Relaxed structures: C2/m AlWO4(20-1) on P42/mnm GeO2(110)

1 cell of AlWO4(20-1) on 2 of GeO2(110), with [010] along [001]; the film is strained by +0.7% and −1.2% in the plane and +0.1% along its normal. The learned potential PET-MAD placed the film on the substrate, for up to three pairs of terminations. DFT then relaxed up to 6 Å on each side of the interface, with the rest of the substrate held and the rest of the film rigid, and the same atoms of each slab alone.

The interface (14 Al, 24 Ge, 104 O and 14 W atoms), relaxed in r2SCAN+rVV10:
156
Lattice="-5.7505 0 0 -2.8753 -6.2219 0 0 0 56" pbc="T T F"
O -5.753 -6.219 7.405
O -2.878 -6.219 7.405
O -7.189 -4.265 8.503
O -4.313 -4.265 8.503
O -4.315 -1.963 8.494
O -1.44 -1.963 8.494
Ge -4.315 -0.002 8.48
Ge -1.44 -0.002 8.48
Ge -5.752 -3.113 8.79
Ge -2.877 -3.113 8.79
O -5.75 -0.005 9.845
O -2.875 -0.005 9.845
O -5.751 -3.111 10.587
O -2.876 -3.111 10.587
Ge -2.876 -0.001 11.717
Ge 0 -0.001 11.717
O -7.189 -4.999 11.771
O -4.313 -4.999 11.771
Ge -4.313 -3.112 11.826
Ge -1.438 -3.112 11.826
O -4.313 -1.225 11.775
O -1.438 -1.225 11.775
O -5.75 -3.111 12.983
O -2.875 -3.111 12.983
O -2.875 0 13.673
O 0 0 13.673
O -7.188 -4.321 14.884
O -4.313 -4.321 14.884
Ge -5.75 -3.111 14.884
Ge -2.875 -3.111 14.884
O -4.313 -1.901 14.884
O -1.438 -1.901 14.884
Ge -4.313 0 14.884
Ge -1.438 0 14.884
O -2.875 0 16.094
O 0 0 16.094
O -5.75 -3.111 16.785
O -2.875 -3.111 16.785
O -7.188 -5.012 17.995
O -4.313 -5.012 17.995
Ge -4.313 -3.111 17.995
Ge -1.438 -3.111 17.995
O -4.313 -1.21 17.995
O -1.438 -1.21 17.995
Ge -2.875 0 17.995
Ge 0 0 17.995
O -5.75 -3.111 19.205
O -2.875 -3.111 19.205
O -2.875 0 19.895
O 0 0 19.895
Ge -4.321 -6.221 21.091
O -7.189 -4.321 21.111
O -4.312 -4.32 21.111
Ge -5.751 -3.11 21.12
Ge -2.875 -3.108 21.124
O -4.314 -1.9 21.105
O -1.437 -1.899 21.107
Ge -4.306 0 21.091
O -2.876 -0.001 22.31
O 0 0 22.285
O -5.747 -3.097 23.023
O -2.87 -3.124 23.026
Ge -5.746 -0.003 24.122
O -7.179 -5.019 24.209
O -4.313 -5.02 24.209
O -4.304 -1.212 24.211
O -1.437 -1.21 24.214
Ge -2.872 -0.004 24.223
Ge -7.178 -3.114 24.256
Ge -4.315 -3.115 24.254
O -5.745 -3.119 25.48
O -2.872 -3.105 25.459
O -2.875 -6.206 26
O -2.875 0 26.166
Al -2.875 -3.071 27.308
O -7.203 -4.332 27.409
O -4.298 -4.331 27.409
Al -5.751 -3.133 27.41
O -4.338 -1.877 27.4
O -1.412 -1.876 27.401
W -7.311 -6.215 27.456
W -4.19 -6.214 27.456
O -5.751 -6.208 28.734
O -5.751 -0.011 28.927
O -2.875 -3.078 29.198
O -5.751 -3.109 29.378
Al -5.751 -6.174 30.607
O -7.211 -4.982 30.69
O -4.291 -4.984 30.69
W -4.187 -3.098 30.682
W -1.563 -3.097 30.682
O -4.29 -1.213 30.705
O -1.462 -1.212 30.704
Al -5.75 -0.021 30.814
O -5.751 -3.07 31.983
O -2.875 -3.139 32.175
O -5.751 -6.164 32.482
O -5.751 -0.013 32.675
Al -5.751 -3.037 33.863
W -7.062 -6.207 33.968
W -4.439 -6.207 33.967
O -7.138 -4.319 33.975
O -4.362 -4.318 33.976
O -4.265 -1.873 33.96
O -1.489 -1.872 33.958
Al -2.876 -3.155 34.072
O -2.876 -6.178 35.26
O -2.875 -0.025 35.453
O -5.751 -3.05 35.76
O -2.875 -3.12 35.952
Al -2.876 -6.145 37.14
O -7.141 -4.981 37.237
O -4.364 -4.98 37.235
W -7.062 -3.092 37.245
W -4.439 -3.092 37.245
O -4.362 -1.203 37.253
O -1.388 -1.205 37.253
Al -2.876 -0.04 37.349
O -2.876 -3.063 38.537
O -5.751 -3.132 38.73
O -2.876 -6.157 39.037
O -2.875 -0.006 39.23
Al -2.876 -3.03 40.418
W -7.314 -6.199 40.522
W -4.187 -6.2 40.522
O -7.237 -4.311 40.53
O -4.263 -4.312 40.53
O -4.364 -1.865 40.512
O -1.39 -1.866 40.515
Al -5.751 -3.147 40.626
O -5.751 -6.171 41.815
O -5.751 -0.018 42.007
O -2.876 -3.043 42.314
O -5.751 -3.113 42.507
Al -5.752 -6.149 43.733
O -7.223 -4.975 43.841
O -4.282 -4.976 43.84
W -4.18 -3.083 43.776
W -1.57 -3.083 43.776
O -4.273 -1.192 43.859
O -1.479 -1.192 43.859
Al -5.752 -0.018 43.945
O -5.75 -3.064 45.084
O -2.878 -3.119 45.26
O -5.752 -6.154 45.745
O -2.876 -6.205 45.868
Al -5.751 -3.026 46.862
Al -2.877 -3.099 47.028
W -7.084 -6.172 47.22
W -4.412 -6.172 47.225
O -7.151 -4.231 47.249
O -4.353 -4.228 47.249
O -4.296 -1.898 47.224
O -1.458 -1.9 47.221
O -2.876 -6.145 48.351
O -2.873 -0.033 48.607

The strained slab of C2/m AlWO4(20-1) alone (14 Al, 56 O and 14 W atoms), relaxed in r2SCAN+rVV10:
84
Lattice="-5.7505 0 0 -2.8753 -6.2219 0 0 0 35.84" pbc="T T F"
O -2.876 -5.948 6.577
O -2.876 -0.144 6.803
O -4.356 -1.998 7.916
O -1.395 -1.997 7.917
O -7.191 -4.331 8.002
O -4.311 -4.33 8.002
W -4.433 -0.076 7.954
W -1.319 -0.075 7.953
Al -2.876 -3.155 8.123
Al -5.752 -3.218 8.309
O -5.751 -6.213 9.325
O -5.751 -0.013 9.46
O -2.876 -3.057 9.908
O -5.751 -3.103 10.105
Al -5.751 -6.165 11.199
O -7.215 -4.972 11.33
O -4.288 -4.972 11.33
O -4.295 -1.201 11.349
O -1.457 -1.202 11.349
W -4.183 -3.087 11.391
W -1.569 -3.087 11.391
Al -5.752 -0.008 11.414
O -5.752 -3.062 12.659
O -2.876 -3.132 12.851
O -5.752 -6.157 13.158
O -5.751 -0.005 13.351
Al -5.751 -3.03 14.539
W -7.063 -6.199 14.643
W -4.44 -6.199 14.643
O -4.266 -1.865 14.636
O -1.489 -1.864 14.634
O -7.139 -4.311 14.651
O -4.362 -4.31 14.652
Al -2.876 -3.147 14.747
O -2.876 -6.17 15.936
O -2.876 -0.017 16.128
O -5.752 -3.042 16.435
O -2.876 -3.112 16.628
Al -2.876 -6.137 17.816
O -7.141 -4.973 17.913
O -4.364 -4.972 17.911
W -7.063 -3.085 17.921
W -4.44 -3.084 17.92
O -4.362 -1.196 17.929
O -1.388 -1.197 17.928
Al -2.876 -0.032 18.025
O -2.876 -3.055 19.213
O -5.751 -3.125 19.406
O -2.877 -6.15 19.712
O -5.751 -6.22 19.905
Al -2.876 -3.023 21.093
W -7.315 -6.192 21.198
W -4.187 -6.192 21.198
O -7.237 -4.303 21.206
O -4.263 -4.304 21.206
O -4.364 -1.857 21.188
O -1.391 -1.858 21.191
Al -5.752 -3.14 21.302
O -5.751 -6.163 22.491
O -5.751 -0.01 22.683
O -2.877 -3.035 22.99
O -5.751 -3.105 23.183
Al -5.752 -6.141 24.409
O -7.223 -4.967 24.517
O -4.282 -4.969 24.515
W -4.181 -3.076 24.452
W -1.57 -3.075 24.451
O -4.273 -1.184 24.534
O -1.479 -1.184 24.535
Al -5.752 -0.011 24.621
O -5.75 -3.056 25.759
O -2.878 -3.111 25.936
O -5.752 -6.147 26.421
O -2.876 -6.197 26.544
Al -5.752 -3.018 27.538
Al -2.877 -3.091 27.703
W -7.085 -6.164 27.896
W -4.412 -6.164 27.9
O -7.151 -4.223 27.925
O -4.353 -4.22 27.925
O -4.296 -1.89 27.899
O -1.458 -1.893 27.897
O -2.877 -6.137 29.027
O -2.873 -0.025 29.283
